Relaxed structures from a DFT study of an O vacancy near the interface of amorphous HfO2 on amorphous InGaZnO4

They can include metastable forms and reference structures, such as a clean host or a free molecule. Learned potentials proposed many of the starting structures, and made any amorphous part.

A reaction's end (Ga20H2Hf40In20O159Zn20, charge +2), relaxed in r2SCAN:
261
Lattice="11 0 0 0 11 0 0 0 26.3517" pbc="T T T"
O 7.871 1.209 0.043
O 6.048 8.387 0.135
Zn 6.299 5.02 0.216
H 7.839 3.532 0.311
In 1.718 9.276 0.253
O 5.145 0.103 0.433
O 4.378 5.57 0.458
O 3.443 8.21 0.638
Ga 0.748 4.327 0.701
O 10.337 5.601 0.949
Zn 5.226 2.022 1.012
In 9.675 2.001 1.004
O 0.209 7.93 1.115
O 7.648 9.834 1.491
Zn 6.981 7.573 1.697
O 7.138 5.46 1.844
In 4.816 9.567 1.797
O 0.727 10.275 1.84
In 1.878 1.013 1.93
O 0.646 2.773 1.904
In 9.696 9.53 1.909
O 1.818 5.311 1.96
Zn 7.263 0.63 2.092
O 3.625 2.158 2.164
In 3.629 6.582 2.23
Ga 8.965 5.515 2.331
O 8.79 7.487 2.336
O 6.601 2.434 2.357
Ga 0.643 6.728 2.473
O 9.259 0.774 2.691
O 9.211 3.648 2.706
O 5.331 7.766 2.804
O 3.184 10.434 2.813
Zn 2.962 3.78 2.892
Zn 6.21 4.168 3.103
O 1.98 7.805 3.097
O 5.835 10.856 3.376
O 4.484 4.886 3.481
Ga 1.597 9.588 3.595
Zn 4.221 0.93 3.711
O 10.45 5.929 3.67
In 0.095 3.83 3.805
Zn 8.19 2.451 3.954
O 10.381 9.273 3.954
O 1.219 0.623 4.091
O 1.984 3.98 4.562
O 7.682 6.012 4.569
In 9.14 7.615 4.58
In 10.2 0.354 4.651
In 5.778 7.222 4.793
Ga 6.82 10.406 4.843
O 3.654 6.828 4.948
O 7.301 8.684 4.949
O 6.748 3.32 5.023
O 8.159 0.706 5.231
O 10.182 2.625 5.213
O 3.735 1.743 5.373
O 2.085 9.442 5.429
In 3.618 4.823 5.57
Ga 7.261 4.843 5.933
In 2.029 0.625 6.102
Zn 5.4 2.172 6.104
Ga 3 8.018 6.142
O 5.959 0.103 6.326
O 5.629 5.628 6.325
O 9.918 7.534 6.521
O 10.979 10.736 6.522
O 4.776 8.469 6.699
Zn 0.399 8.799 6.832
Ga 10.63 3.061 6.965
Ga 7.73 0.98 7.109
O 0.077 4.778 7.426
O 8.342 4.893 7.417
O 1.831 7.441 7.418
Ga 4.879 10.138 7.481
O 1.001 1.93 7.611
O 3.274 4.495 7.585
Ga 9.763 6.103 7.62
O 6.468 2.267 7.699
O 3.14 10.712 7.708
O 9.19 2.167 7.779
Zn 5.551 6.97 7.756
Zn 1.739 5.617 8.125
O 8.466 10.584 8.053
In 10.397 0.398 8.469
O 7.203 7.27 8.695
In 7.801 3.466 8.95
O 0.592 9.541 8.854
O 5.761 10.418 9.041
Zn 2.02 2.272 9.177
Ga 4.2 4.524 9.278
O 4.512 6.428 9.273
In 7.568 9.193 9.271
Ga 2.378 9.993 9.269
O 10.27 6.679 9.351
Zn 5.498 1.389 9.457
O 3.934 2.666 9.549
O 6.101 4.467 10.027
O 3.655 8.896 9.985
O 2.395 5.396 10.116
Ga 10.899 8.341 10.098
O 2.151 0.465 10.294
O 7.177 1.949 10.29
O 10.088 0.938 10.432
O 9.03 3.969 10.597
In 6.337 6.588 10.565
Ga 3.157 7.14 10.551
O 9.274 9.045 10.619
Ga 9.637 5.693 10.797
O 1.343 2.749 10.962
O 1.405 7.915 11.084
O 6.49 8.777 11.101
Ga 4.915 9.836 11.106
O 5.062 0.661 11.316
In 8.306 0.639 11.385
Zn 0.648 0.606 11.575
In 3.392 1.828 11.582
Ga 1.71 4.405 11.645
O 8.186 6.433 11.632
Zn 6.757 3.327 11.718
O 0.006 5.211 11.921
O 4.552 6.742 11.888
O 3.507 3.912 12.129
In 9.871 3.223 12.447
In 8.584 8.443 12.567
O 0.286 9.956 12.586
O 4.207 9.395 12.773
O 7.934 2.166 12.909
Ga 4.47 5.216 12.886
Ga 1.063 8.333 12.97
O 8.12 10.505 13.07
O 10.783 1.557 13.219
O 6.197 4.525 13.158
O 2.659 1.006 13.343
O 10.397 7.481 13.36
O 2.016 6.694 13.453
Zn 5.507 8.225 13.45
O 1.196 3.918 13.594
Zn 7.77 5.792 13.703
O 7.209 7.62 13.847
O 9.393 4.597 13.994
Zn 10.257 10.721 13.966
Hf 0.23 5.723 14.123
Zn 3.296 10.313 14.156
Hf 1.439 2.122 14.461
Hf 7.456 0.988 14.654
O 4.258 5.506 14.716
O 1.855 8.856 14.75
O 5.687 2.272 15.077
Hf 2.995 7.12 15.261
O 4.709 8.21 15.298
Hf 5.687 4.249 15.392
O 8.997 10.904 15.445
O 0.68 0.323 15.556
O 7.351 5.231 15.688
O 6.109 10.85 15.727
O 8.462 2.371 15.77
O 2.898 2.617 15.842
O 1.655 5.641 15.84
O 0.125 2.806 15.944
O 10.21 6.037 15.911
O 3.39 10.717 16.069
Hf 9.196 4.293 16.191
Hf 4.537 1.276 16.509
Hf 10.037 1.179 16.623
Hf 5.816 9.061 16.736
Hf 1.316 9.724 16.691
O 7.513 8.112 16.903
O 2.408 7.844 17.134
O 10.811 8.278 17.135
O 5.399 4.303 17.336
Hf 0.607 6.419 17.437
Hf 1.766 3.362 17.455
O 10.877 4.347 17.659
O 5.085 7.418 17.891
O 10.439 10.614 17.889
O 5.86 1.479 18.042
O 8.308 4.641 17.966
Hf 6.736 6.126 18.116
Hf 9.038 8.792 18.106
O 3.486 2.291 18.255
O 2.239 10.247 18.346
O 9.35 2.016 18.381
O 2.12 5.144 18.55
O 5.096 9.929 18.524
O 1.048 1.953 18.618
O 7.956 10.431 18.611
Hf 3.545 8.492 18.977
Hf 5.228 3.237 19.133
O 8.122 7.205 19.15
Hf 9.79 3.853 19.315
O 10.6 6.102 19.333
Hf 2.57 0.849 19.619
Hf 6.283 0.249 19.736
Hf 9.594 0.458 19.673
O 5.83 5.331 19.691
O 1.669 7.756 19.675
O 9.974 8.849 19.989
O 6.843 2.532 20.167
O 4.555 1.267 20.366
Hf 1.405 5.743 20.363
O 0.434 0.205 20.634
O 8.588 4.83 20.553
O 4.266 7.607 20.643
O 2.966 9.925 20.6
O 0.444 3.997 20.697
O 4.157 3.833 20.765
O 9.551 2.3 20.929
Hf 9.275 6.777 20.852
O 8.068 0.173 20.977
Hf 0.808 9.119 20.993
O 2.28 1.969 21.343
Hf 4.722 5.719 21.545
O 5.955 9.917 21.458
Hf 7.603 3.477 21.745
Hf 0.394 2.195 21.807
O 0.21 7.037 21.757
O 7.851 7.811 21.846
O 2.59 5.936 21.972
Hf 4.171 9.213 22.207
Hf 4.114 2.311 22.271
O 6.554 5.145 22.294
Hf 7.851 9.749 22.407
O 2.068 8.729 22.598
O 10.024 9.528 22.572
O 3.964 0.223 22.841
O 6.146 2.32 22.797
O 9.085 5.717 22.773
O 5.084 7.357 23.068
O 4.171 4.258 23.18
O 0.559 0.82 23.446
Hf 1.587 6.993 23.407
O 0.421 3.394 23.454
Hf 7.301 6.646 23.538
O 8.472 3.128 23.676
O 8.463 0.054 24.052
Hf 9.883 4.56 24.186
O 7.262 8.666 24.158
O 3.252 2.15 24.334
Hf 10.375 10.373 24.349
O 6.067 0.209 24.525
O 3.939 9.227 24.481
Hf 7.088 1.915 24.596
O 0.222 6.054 24.651
O 2.996 6.276 24.695
Hf 4.044 0.2 24.855
O 5.943 5.877 24.9
O 0.599 8.635 24.888
Hf 1.125 2.032 25
Hf 3.861 4.296 25.098
O 8.604 6.105 25.209
Hf 4.602 7.422 25.251
O 5.628 3.097 25.705
Hf 7.277 9.972 25.778
O 10.775 0.771 25.926
O 10.501 3.359 25.872
O 2.085 3.71 25.926
Hf 10.149 7.262 25.882
O 9.279 9.189 25.897
O 2.33 0.361 26.082
H 8.27 4.061 26.346

A reaction's end (Ga20H2Hf40In20O159Zn20, charge +2), relaxed in r2SCAN:
261
Lattice="11 0 0 0 11 0 0 0 26.3517" pbc="T T T"
O 7.896 1.225 0.036
O 6.078 8.398 0.118
H 9.845 4.418 0.268
In 1.732 9.271 0.267
O 5.221 0.072 0.441
O 4.341 5.648 0.432
O 3.459 8.239 0.658
Ga 0.868 4.359 0.776
Zn 5.254 2.017 0.979
In 9.646 1.975 1.045
O 10.332 5.607 0.983
O 0.198 7.927 1.142
O 7.669 9.859 1.487
O 7.193 5.361 1.647
Zn 6.958 7.415 1.56
In 4.866 9.547 1.806
O 0.705 10.304 1.808
In 1.882 1.023 1.901
O 0.647 2.797 1.9
In 9.685 9.505 1.912
O 1.831 5.341 2.037
Zn 7.248 0.61 2.115
O 3.634 2.156 2.14
In 3.649 6.577 2.214
O 6.58 2.391 2.389
O 8.735 7.476 2.352
Ga 8.919 5.536 2.452
Ga 0.657 6.776 2.532
O 9.241 0.805 2.742
O 9.214 3.673 2.757
O 5.375 7.722 2.771
O 3.198 10.446 2.769
Zn 6.205 4.18 2.942
Zn 3.017 3.74 2.962
O 2.009 7.85 3.096
O 5.84 10.809 3.408
O 4.524 4.888 3.479
Ga 1.628 9.628 3.591
Zn 4.238 0.917 3.691
O 10.476 5.96 3.71
In 0.107 3.844 3.829
Zn 8.166 2.434 3.947
O 10.374 9.276 3.948
O 1.229 0.614 4.077
O 7.727 5.949 4.453
O 2.003 3.984 4.585
In 9.137 7.633 4.593
In 10.208 0.358 4.663
In 5.783 7.208 4.757
O 3.66 6.831 4.934
Ga 6.827 10.38 4.88
O 6.747 3.292 5.021
O 7.297 8.65 5.006
O 10.218 2.612 5.225
O 8.165 0.68 5.255
O 3.744 1.735 5.351
O 2.123 9.464 5.421
In 3.652 4.836 5.577
Ga 7.289 4.822 5.871
In 2.044 0.628 6.103
Zn 5.411 2.162 6.087
Ga 3.011 8.025 6.132
O 5.957 0.095 6.344
O 5.68 5.654 6.283
O 9.913 7.537 6.527
O 10.997 10.727 6.523
O 4.775 8.465 6.71
Zn 0.404 8.793 6.843
Ga 10.638 3.058 6.978
Ga 7.729 0.979 7.122
O 0.084 4.778 7.43
O 8.348 4.891 7.376
O 1.83 7.436 7.392
Ga 4.877 10.13 7.497
O 1.01 1.925 7.616
O 3.3 4.511 7.58
Ga 9.764 6.1 7.621
O 6.463 2.265 7.7
Zn 5.573 6.965 7.747
O 3.144 10.721 7.721
O 9.194 2.167 7.783
Zn 1.748 5.618 8.119
O 8.47 10.581 8.061
In 10.402 0.394 8.467
O 7.219 7.258 8.698
In 7.797 3.477 8.933
O 0.596 9.536 8.857
O 5.765 10.415 9.054
Zn 2.019 2.267 9.188
Ga 4.203 4.529 9.285
O 4.52 6.435 9.265
O 10.273 6.679 9.349
In 7.572 9.185 9.272
Ga 2.378 9.998 9.277
Zn 5.495 1.394 9.454
O 3.931 2.672 9.553
O 6.1 4.47 10.024
O 3.657 8.899 9.986
O 2.399 5.397 10.11
Ga 10.901 8.34 10.104
O 2.151 0.467 10.303
O 7.177 1.958 10.274
O 10.092 0.935 10.427
Ga 3.16 7.143 10.549
O 9.031 3.973 10.58
In 6.335 6.59 10.568
O 9.275 9.04 10.618
Ga 9.633 5.696 10.795
O 1.339 2.753 10.965
O 1.407 7.911 11.086
O 6.49 8.77 11.099
Ga 4.922 9.841 11.104
O 5.063 0.668 11.318
In 8.302 0.646 11.367
Zn 0.645 0.609 11.581
In 3.391 1.833 11.59
Ga 1.704 4.409 11.646
O 8.182 6.431 11.633
Zn 6.748 3.333 11.708
O 0.001 5.213 11.919
O 4.546 6.742 11.886
O 3.499 3.918 12.133
In 9.857 3.227 12.443
In 8.574 8.442 12.563
O 0.278 9.95 12.578
O 4.212 9.403 12.771
O 7.918 2.168 12.889
Ga 4.462 5.223 12.892
Ga 1.056 8.328 12.973
O 8.09 10.505 13.041
O 10.762 1.555 13.213
O 6.189 4.528 13.157
O 2.642 1.008 13.341
O 10.389 7.479 13.358
O 2.011 6.688 13.455
Zn 5.504 8.233 13.46
O 1.18 3.915 13.598
Zn 7.763 5.793 13.714
O 7.204 7.619 13.848
O 9.382 4.598 13.992
Zn 10.238 10.713 13.95
Hf 0.221 5.722 14.126
Zn 3.277 10.309 14.148
Hf 1.418 2.118 14.462
Hf 7.417 0.98 14.625
O 4.251 5.505 14.721
O 1.845 8.851 14.747
O 5.65 2.262 15.059
Hf 2.987 7.124 15.266
O 4.703 8.208 15.304
Hf 5.677 4.239 15.387
O 8.954 10.886 15.411
O 0.655 0.316 15.533
O 8.425 2.368 15.726
O 7.338 5.226 15.702
O 6.075 10.842 15.714
O 2.869 2.608 15.848
O 1.647 5.647 15.844
O 0.093 2.796 15.944
O 10.196 6.03 15.911
O 3.348 10.713 16.062
Hf 9.187 4.279 16.194
Hf 4.505 1.264 16.499
Hf 9.992 1.165 16.578
Hf 5.82 9.052 16.742
Hf 1.312 9.739 16.698
O 7.516 8.104 16.899
O 2.403 7.855 17.142
O 10.803 8.278 17.133
O 5.372 4.286 17.328
Hf 0.596 6.424 17.436
Hf 1.749 3.363 17.468
O 10.879 4.357 17.647
O 5.085 7.408 17.896
O 10.45 10.622 17.858
O 5.822 1.468 18.026
O 8.309 4.628 17.972
Hf 6.732 6.107 18.113
Hf 9.032 8.79 18.108
O 9.331 2.024 18.311
O 3.448 2.28 18.261
O 2.233 10.277 18.354
O 5.095 9.919 18.522
O 2.11 5.136 18.566
O 7.954 10.436 18.588
O 1.01 2.021 18.702
Hf 3.544 8.5 18.984
Hf 5.19 3.221 19.119
O 8.11 7.199 19.148
Hf 9.818 3.839 19.305
O 10.595 6.105 19.326
Hf 9.622 0.478 19.636
Hf 6.284 0.254 19.726
Hf 2.534 0.859 19.663
O 5.835 5.296 19.688
O 1.667 7.768 19.684
O 9.972 8.853 19.989
O 6.821 2.492 20.122
O 4.532 1.272 20.373
Hf 1.391 5.762 20.372
O 0.452 0.197 20.63
O 8.619 4.825 20.552
O 4.266 7.606 20.647
O 2.962 9.926 20.614
O 9.616 2.266 20.804
O 4.159 3.829 20.783
O 0.415 4.044 20.793
Hf 9.26 6.787 20.848
O 8.087 0.191 20.947
Hf 0.808 9.124 21.011
O 2.251 1.997 21.397
O 5.959 9.939 21.45
Hf 4.696 5.718 21.556
Hf 7.535 3.509 21.669
Hf 0.355 2.23 21.847
O 0.182 7.043 21.755
O 7.853 7.862 21.83
O 2.572 5.94 21.981
Hf 4.173 9.213 22.219
Hf 4.119 2.322 22.284
O 6.532 5.178 22.284
Hf 7.859 9.797 22.395
O 2.073 8.708 22.61
O 10.042 9.544 22.594
O 3.999 0.219 22.845
O 6.144 2.387 22.823
O 8.997 5.759 22.796
O 5.108 7.367 23.07
O 4.155 4.274 23.214
O 8.635 2.961 23.328
O 0.645 0.77 23.427
Hf 1.549 6.976 23.424
Hf 7.225 6.74 23.521
O 0.327 3.335 23.598
O 8.512 0.12 24.039
O 7.255 8.754 24.137
Hf 9.693 4.543 24.164
O 3.285 2.117 24.328
Hf 10.395 10.402 24.345
O 6.127 0.301 24.534
Hf 7.226 1.996 24.549
O 3.988 9.231 24.491
O 0.132 6.014 24.62
O 2.967 6.316 24.689
Hf 4.127 0.188 24.855
Hf 1.287 1.977 24.934
O 5.909 5.855 24.898
O 0.613 8.623 24.901
Hf 3.929 4.34 25.156
O 8.538 6.277 25.225
Hf 4.59 7.398 25.311
H 7.95 3.822 25.361
O 5.559 3.064 25.702
Hf 7.285 10.036 25.783
O 10.81 0.949 25.896
O 2.053 3.716 25.904
Hf 10.157 7.286 25.869
O 9.315 9.249 25.897
O 2.375 0.338 26.071
O 10.168 3.607 26.084
Zn 6.848 4.772 26.199

A reaction's end (Ga20H2Hf40In20O159Zn20, charge +2), relaxed in r2SCAN:
261
Lattice="11 0 0 0 11 0 0 0 26.3517" pbc="T T T"
O 7.872 1.206 0.042
H 8.27 4.053 0.001
O 6.049 8.388 0.135
Zn 6.3 5.02 0.215
H 7.836 3.525 0.316
In 1.718 9.275 0.252
O 5.145 0.104 0.434
O 4.38 5.57 0.458
O 3.443 8.21 0.638
Ga 0.748 4.326 0.701
O 10.337 5.6 0.948
Zn 5.227 2.023 1.012
In 9.676 2 1.004
O 0.209 7.929 1.115
O 7.647 9.833 1.491
Zn 6.982 7.575 1.696
O 7.138 5.46 1.844
In 4.816 9.568 1.797
O 0.728 10.274 1.84
In 1.878 1.012 1.929
O 0.646 2.772 1.904
In 9.696 9.53 1.909
O 1.818 5.311 1.96
Zn 7.263 0.63 2.091
O 3.626 2.158 2.164
In 3.63 6.582 2.229
Ga 8.965 5.515 2.331
O 8.791 7.487 2.335
O 6.602 2.435 2.355
Ga 0.644 6.727 2.473
O 9.259 0.773 2.691
O 9.211 3.648 2.706
O 5.332 7.766 2.804
O 3.184 10.434 2.814
Zn 2.962 3.78 2.892
Zn 6.21 4.168 3.103
O 1.98 7.805 3.097
O 5.835 10.857 3.376
O 4.484 4.886 3.481
Ga 1.596 9.588 3.594
Zn 4.221 0.93 3.711
O 10.451 5.929 3.67
In 0.096 3.83 3.805
Zn 8.19 2.452 3.955
O 10.381 9.273 3.954
O 1.219 0.624 4.091
O 1.984 3.98 4.562
O 7.683 6.012 4.569
In 9.14 7.616 4.58
In 10.2 0.354 4.65
In 5.778 7.222 4.792
Ga 6.82 10.407 4.843
O 3.655 6.829 4.948
O 7.302 8.684 4.949
O 6.747 3.32 5.022
O 8.159 0.707 5.23
O 10.182 2.625 5.212
O 3.735 1.742 5.373
O 2.084 9.442 5.429
In 3.618 4.824 5.57
Ga 7.261 4.843 5.933
In 2.028 0.625 6.101
Zn 5.399 2.172 6.104
Ga 3 8.019 6.142
O 5.959 0.104 6.326
O 5.629 5.628 6.325
O 9.918 7.534 6.521
O 10.979 10.737 6.522
O 4.776 8.47 6.699
Zn 0.399 8.799 6.831
Ga 10.629 3.061 6.965
Ga 7.729 0.98 7.108
O 0.077 4.778 7.426
O 8.342 4.893 7.417
O 1.831 7.441 7.418
Ga 4.879 10.139 7.481
O 1 1.93 7.61
O 3.273 4.495 7.585
Ga 9.763 6.103 7.62
O 6.467 2.268 7.699
O 3.14 10.713 7.708
O 9.19 2.167 7.779
Zn 5.551 6.971 7.755
Zn 1.739 5.617 8.124
O 8.465 10.585 8.053
In 10.396 0.398 8.468
O 7.203 7.27 8.695
In 7.801 3.466 8.949
O 0.591 9.541 8.853
O 5.76 10.419 9.04
Zn 2.019 2.273 9.177
Ga 4.2 4.524 9.278
O 4.511 6.429 9.272
In 7.567 9.194 9.271
Ga 2.377 9.994 9.268
O 10.269 6.679 9.351
Zn 5.497 1.39 9.457
O 3.933 2.667 9.548
O 6.1 4.468 10.027
O 3.655 8.897 9.985
O 2.394 5.397 10.116
Ga 10.898 8.342 10.097
O 2.15 0.466 10.294
O 7.177 1.949 10.289
O 10.088 0.938 10.431
O 9.028 3.969 10.598
In 6.337 6.589 10.565
Ga 3.156 7.141 10.55
O 9.273 9.046 10.618
Ga 9.636 5.694 10.797
O 1.341 2.751 10.961
O 1.404 7.915 11.084
O 6.49 8.778 11.101
Ga 4.915 9.837 11.106
O 5.061 0.662 11.316
In 8.306 0.64 11.384
Zn 0.647 0.607 11.575
In 3.39 1.829 11.582
Ga 1.71 4.406 11.645
O 8.185 6.434 11.631
Zn 6.758 3.328 11.717
O 0.005 5.212 11.92
O 4.551 6.742 11.888
O 3.506 3.913 12.13
In 9.871 3.223 12.447
In 8.583 8.444 12.567
O 0.285 9.956 12.586
O 4.207 9.396 12.772
O 7.934 2.166 12.908
Ga 4.47 5.216 12.886
Ga 1.062 8.333 12.97
O 8.119 10.506 13.069
O 10.781 1.557 13.218
O 6.197 4.526 13.158
O 2.657 1.007 13.342
O 10.396 7.482 13.359
O 2.015 6.694 13.452
Zn 5.507 8.226 13.451
O 1.194 3.917 13.594
Zn 7.77 5.793 13.703
O 7.209 7.621 13.846
O 9.392 4.598 13.994
Zn 10.256 10.721 13.966
Hf 0.229 5.723 14.123
Zn 3.295 10.314 14.156
Hf 1.438 2.122 14.461
Hf 7.455 0.988 14.653
O 4.258 5.507 14.715
O 1.854 8.857 14.749
O 5.685 2.272 15.076
Hf 2.995 7.121 15.26
O 4.708 8.211 15.298
Hf 5.686 4.249 15.391
O 8.995 10.903 15.444
O 0.678 0.323 15.555
O 7.35 5.231 15.689
O 6.107 10.85 15.726
O 8.46 2.37 15.769
O 2.897 2.617 15.842
O 1.654 5.642 15.839
O 0.123 2.805 15.945
O 10.21 6.037 15.912
O 3.387 10.719 16.068
Hf 9.196 4.293 16.191
Hf 4.537 1.276 16.509
Hf 10.034 1.179 16.622
Hf 5.817 9.061 16.737
Hf 1.316 9.725 16.691
O 7.513 8.111 16.903
O 2.408 7.844 17.134
O 10.811 8.278 17.134
O 5.399 4.303 17.336
Hf 0.607 6.419 17.437
Hf 1.766 3.362 17.456
O 10.877 4.347 17.659
O 5.085 7.418 17.891
O 10.44 10.614 17.889
O 5.86 1.478 18.042
O 8.308 4.64 17.966
Hf 6.737 6.125 18.116
Hf 9.038 8.792 18.106
O 3.486 2.291 18.255
O 2.24 10.247 18.346
O 9.351 2.016 18.381
O 2.12 5.144 18.55
O 5.096 9.928 18.524
O 1.048 1.954 18.62
O 7.957 10.431 18.61
Hf 3.545 8.492 18.977
Hf 5.229 3.237 19.133
O 8.122 7.204 19.149
Hf 9.79 3.853 19.315
O 10.601 6.101 19.333
Hf 2.57 0.849 19.62
Hf 6.283 0.249 19.736
Hf 9.595 0.458 19.673
O 5.83 5.331 19.691
O 1.669 7.756 19.675
O 9.975 8.849 19.989
O 6.843 2.531 20.167
O 4.555 1.266 20.366
Hf 1.406 5.743 20.363
O 0.435 0.205 20.634
O 8.589 4.83 20.552
O 4.267 7.607 20.642
O 2.966 9.925 20.6
O 0.444 3.997 20.697
O 4.158 3.832 20.765
O 9.552 2.3 20.929
Hf 9.276 6.777 20.852
O 8.069 0.173 20.976
Hf 0.808 9.119 20.994
O 2.281 1.969 21.343
Hf 4.722 5.718 21.544
O 5.956 9.917 21.458
Hf 7.604 3.476 21.745
Hf 0.394 2.195 21.807
O 0.211 7.037 21.757
O 7.852 7.81 21.846
O 2.59 5.936 21.972
Hf 4.172 9.213 22.206
Hf 4.115 2.311 22.271
O 6.555 5.144 22.293
Hf 7.851 9.749 22.407
O 2.069 8.729 22.598
O 10.025 9.528 22.572
O 3.965 0.223 22.841
O 6.147 2.319 22.797
O 9.086 5.717 22.773
O 5.085 7.357 23.067
O 4.172 4.257 23.18
O 0.559 0.82 23.446
Hf 1.587 6.992 23.407
O 0.421 3.394 23.454
Hf 7.301 6.646 23.538
O 8.473 3.128 23.676
O 8.464 0.054 24.052
Hf 9.883 4.559 24.186
O 7.263 8.665 24.157
O 3.253 2.15 24.334
Hf 10.375 10.373 24.349
O 6.068 0.209 24.526
O 3.939 9.227 24.481
Hf 7.089 1.915 24.596
O 0.222 6.053 24.651
O 2.997 6.276 24.696
Hf 4.044 0.199 24.855
O 5.943 5.876 24.9
O 0.599 8.634 24.888
Hf 1.126 2.032 25
Hf 3.862 4.296 25.098
O 8.604 6.104 25.21
Hf 4.603 7.422 25.25
O 5.629 3.098 25.705
Hf 7.277 9.972 25.778
O 10.775 0.771 25.926
O 10.501 3.358 25.872
O 2.085 3.71 25.926
Hf 10.149 7.262 25.882
O 9.279 9.189 25.897
O 2.331 0.361 26.082
